Relaxed surfaces of Hf3SiC2 (P63/mmc)

Miller indices refer to the conventional cell with roughly a = 3.3 Å, c = 18.6 Å. A slab's termination, or an adsorbate's site, needn't be the most stable one. Unless it was free, the lattice is the bulk crystal's, which may come from another functional.

A (0001) slab with CO added as an adsorbate (17 C, 24 Hf, 1 O and 8 Si atoms), relaxed in r2SCAN with the first 24 atoms held:
50
Lattice="3.2935 5.7045 0 -3.2935 5.7045 0 0 0 31.4757" pbc="T T F"
Si 0 4.514 6.119
Si 0 10.218 6.119
Si -1.647 2.872 6.214
Si 1.647 2.872 6.214
Hf 0 1.956 8.27
Hf 0 7.66 8.27
Hf -1.647 4.733 8.369
Hf 1.647 4.733 8.369
C 0 3.793 9.549
C -1.647 6.662 9.463
C 1.647 6.662 9.463
C 0 9.497 9.549
Hf 0 0 10.885
Hf -1.647 2.852 10.885
Hf 1.647 2.852 10.885
Hf 0 5.705 10.885
C 0 1.902 12.259
C -1.647 4.754 12.259
C 1.647 4.754 12.259
C 0 7.606 12.259
Hf 0 3.803 13.456
Hf -1.647 6.655 13.456
Hf 1.647 6.655 13.456
Hf 0 9.508 13.456
Si -1.637 2.841 15.513
Si 1.638 2.847 15.519
Si 0.005 5.701 15.514
Si 3.289 5.71 15.514
Hf -0.003 3.799 17.583
Hf -1.648 6.648 17.581
Hf 1.643 6.65 17.58
Hf 0.002 9.504 17.577
C 0.002 1.898 18.775
C -1.65 4.748 18.771
C 1.649 4.748 18.768
C -0.001 7.605 18.77
Hf -1.639 8.558 20.126
Hf 0.003 5.703 20.16
Hf 3.282 5.713 20.161
Hf 1.651 8.537 20.16
C -0.022 3.815 21.522
C -1.645 6.625 21.522
C 0.012 9.511 21.499
C 1.639 6.648 21.559
Hf 0.103 1.958 22.744
Hf -1.684 4.729 22.697
Hf 1.633 4.714 22.731
Hf -0.038 7.609 22.731
C 1.612 2.828 23.968
O -0.565 9.176 24.332

A (0001) slab with CO added as an adsorbate (17 C, 24 Hf, 1 O and 8 Si atoms), relaxed in r2SCAN with the first 24 atoms held:
50
Lattice="3.2935 5.7045 0 -3.2935 5.7045 0 0 0 31.4757" pbc="T T F"
Si 0 4.514 6.119
Si 0 10.218 6.119
Si -1.647 2.872 6.214
Si 1.647 2.872 6.214
Hf 0 1.956 8.27
Hf 0 7.66 8.27
Hf -1.647 4.733 8.369
Hf 1.647 4.733 8.369
C 0 3.793 9.549
C -1.647 6.662 9.463
C 1.647 6.662 9.463
C 0 9.497 9.549
Hf 0 0 10.885
Hf -1.647 2.852 10.885
Hf 1.647 2.852 10.885
Hf 0 5.705 10.885
C 0 1.902 12.259
C -1.647 4.754 12.259
C 1.647 4.754 12.259
C 0 7.606 12.259
Hf 0 3.803 13.456
Hf -1.647 6.655 13.456
Hf 1.647 6.655 13.456
Hf 0 9.508 13.456
Si -1.64 2.85 15.508
Si 1.645 2.856 15.513
Si 0.004 5.697 15.516
Si 3.289 5.698 15.515
Hf 0.001 3.798 17.584
Hf -1.646 6.652 17.566
Hf 1.65 6.654 17.582
Hf 0.009 9.499 17.582
C 0.001 1.899 18.783
C -1.646 4.746 18.771
C 1.651 4.75 18.757
C 0.006 7.607 18.772
Hf -3.287 5.706 20.139
Hf -0.007 5.707 20.137
Hf -1.646 8.549 20.138
Hf -1.638 2.846 20.173
C -1.625 6.641 21.426
C -0.026 9.521 21.547
C 0.024 3.813 21.569
C 1.648 6.628 21.569
Hf -1.646 4.767 22.715
Hf 1.629 4.763 22.66
Hf -0.011 7.597 22.716
Hf 0.113 1.835 22.772
C -1.707 6.689 24.05
O -0.542 6.015 24.199

A (0001) slab (16 C, 24 Hf and 8 Si atoms), relaxed in r2SCAN with the first 24 atoms held:
48
Lattice="3.2935 5.7045 0 -3.2935 5.7045 0 0 0 31.4757" pbc="T T F"
Si 0 4.514 6.119
Si 0 10.218 6.119
Si -1.647 2.872 6.214
Si 1.647 2.872 6.214
Hf 0 1.956 8.27
Hf 0 7.66 8.27
Hf -1.647 4.733 8.369
Hf 1.647 4.733 8.369
C 0 3.793 9.549
C -1.647 6.662 9.463
C 1.647 6.662 9.463
C 0 9.497 9.549
Hf 0 0 10.885
Hf -1.647 2.852 10.885
Hf 1.647 2.852 10.885
Hf 0 5.705 10.885
C 0 1.902 12.259
C -1.647 4.754 12.259
C 1.647 4.754 12.259
C 0 7.606 12.259
Hf 0 3.803 13.456
Hf -1.647 6.655 13.456
Hf 1.647 6.655 13.456
Hf 0 9.508 13.456
Si -1.647 2.853 15.513
Si 1.646 2.854 15.514
Si -0.001 5.697 15.514
Si -0.001 11.402 15.515
Hf 0 3.799 17.585
Hf -1.647 6.653 17.584
Hf 1.646 6.652 17.585
Hf -0.001 9.503 17.585
C -0.001 1.898 18.773
C -1.648 4.751 18.771
C 1.646 4.751 18.771
C -0.001 7.602 18.773
Hf -0.002 5.7 20.148
Hf -1.647 8.554 20.149
Hf 1.646 8.554 20.148
Hf -0.001 11.406 20.148
C -0.001 3.8 21.548
C -1.647 6.652 21.546
C 1.647 6.653 21.545
C -0.002 9.503 21.548
Hf -0.002 1.897 22.707
Hf -1.647 4.752 22.706
Hf 1.646 4.753 22.706
Hf 0 7.602 22.707
